Relaxed crystal structures

SrGaGeH (P3m1), relaxed in HSE06:
{"group": "P3m1", "cell": {"a": 4.229, "c": 4.971}, "sites": [["Sr", "1a", 0, 0, 0], ["Ga", "1b", "1/3", "2/3", 0.4455], ["Ge", "1c", "2/3", "1/3", 0.5634], ["H", "1b", "1/3", "2/3", 0.096]]}

SrGa2Te4 (I422), relaxed in HSE06:
{"group": "I422", "cell": {"a": 8.338, "c": 6.715}, "sites": [["Sr", "2a", 0, 0, 0], ["Ga", "4c", 0, 0.5, 0], ["Te", "8j", 0.1726, 0.6726, 0.25]]}

KSr2GaTe4 (I-42m), relaxed in HSE06:
{"group": "I-42m", "cell": {"a": 8.029, "c": 8.446}, "sites": [["Ga", "2a", 0, 0, 0], ["K", "2b", 0, 0, 0.5], ["Sr", "4c", 0, 0.5, 0], ["Te", "8i", 0.1933, 0.1933, 0.1802]]}

SrGa2Te4 (I-4), relaxed in HSE06:
{"group": "I-4", "cell": {"a": 7.359, "c": 9.114}, "sites": [["Sr", "2a", 0, 0, 0], ["Ga", "2b", 0, 0, 0.5], ["Ga", "2c", 0, 0.5, 0.25], ["Te", "8g", 0.279, 0.3043, 0.1593]]}

SrInGaTe4 (I-4), relaxed in HSE06:
{"group": "I-4", "cell": {"a": 7.483, "c": 8.941}, "sites": [["Sr", "2a", 0, 0, 0], ["Ga", "2b", 0, 0, 0.5], ["In", "2c", 0, 0.5, 0.25], ["Te", "8g", 0.2953, 0.2932, 0.162]]}

SrGaI5 (I-4), relaxed in HSE06:
{"group": "I-4", "cell": {"a": 10.03, "c": 6.364}, "sites": [["Sr", "2a", 0, 0, 0], ["Ga", "2c", 0, 0.5, 0.25], ["I", "2b", 0, 0, 0.5], ["I", "8g", 0.1063, 0.3219, 0.0122]]}

SrGa2Sn4 (Amm2), relaxed in HSE06:
{"group": "Amm2", "cell": {"a": 4.576, "b": 6.611, "c": 13.878}, "sites": [["Sr", "2a", 0, 0, 0.962], ["Sn", "4d", 0, 0.2143, 0.2222], ["Sn", "2a", 0, 0, 0.569], ["Sn", "2b", 0.5, 0, 0.4481], ["Ga", "4e", 0.5, 0.1957, 0.8155]]}

SrGa2Sn4 (Pm), relaxed in HSE06:
{"group": "Pm", "cell": {"a": 6.61, "b": 4.584, "c": 7.642, "beta": 115.12}, "sites": [["Sr", "1a", 0.992, 0, 0.924], ["Ga", "1a", 0.4404, 0, 0.423], ["Sn", "1a", 0.04, 0, 0.4334], ["Sn", "1a", 0.5891, 0, 0.1482], ["Sn", "1b", 0.4612, 0.5, 0.9073], ["Ga", "1b", 0.0395, 0.5, 0.6188], ["Sn", "1b", 0.6177, 0.5, 0.6101]]}

SrInGaTe4 (I222), relaxed in HSE06:
{"group": "I222", "cell": {"a": 8.36, "b": 8.391, "c": 6.93}, "sites": [["Sr", "2a", 0, 0, 0], ["In", "2b", 0.5, 0, 0], ["Ga", "2d", 0, 0.5, 0], ["Te", "8k", 0.1792, 0.6754, 0.2328]]}

SrGa2Sn4 (Cm), relaxed in HSE06:
{"group": "Cm", "cell": {"a": 12.383, "b": 4.617, "c": 7.588, "beta": 105.78}, "sites": [["Sr", "2a", 0.229, 0, 0.58], ["Sn", "2a", 0.2697, 0, 0.1013], ["Ga", "2a", 0.7463, 0, 0.9124], ["Ga", "2a", 0.0657, 0, 0.1642], ["Sn", "2a", 0.9441, 0, 0.8133], ["Sn", "2a", 0.5037, 0, 0.2926], ["Sn", "2a", 0.5324, 0, 0.6779]]}
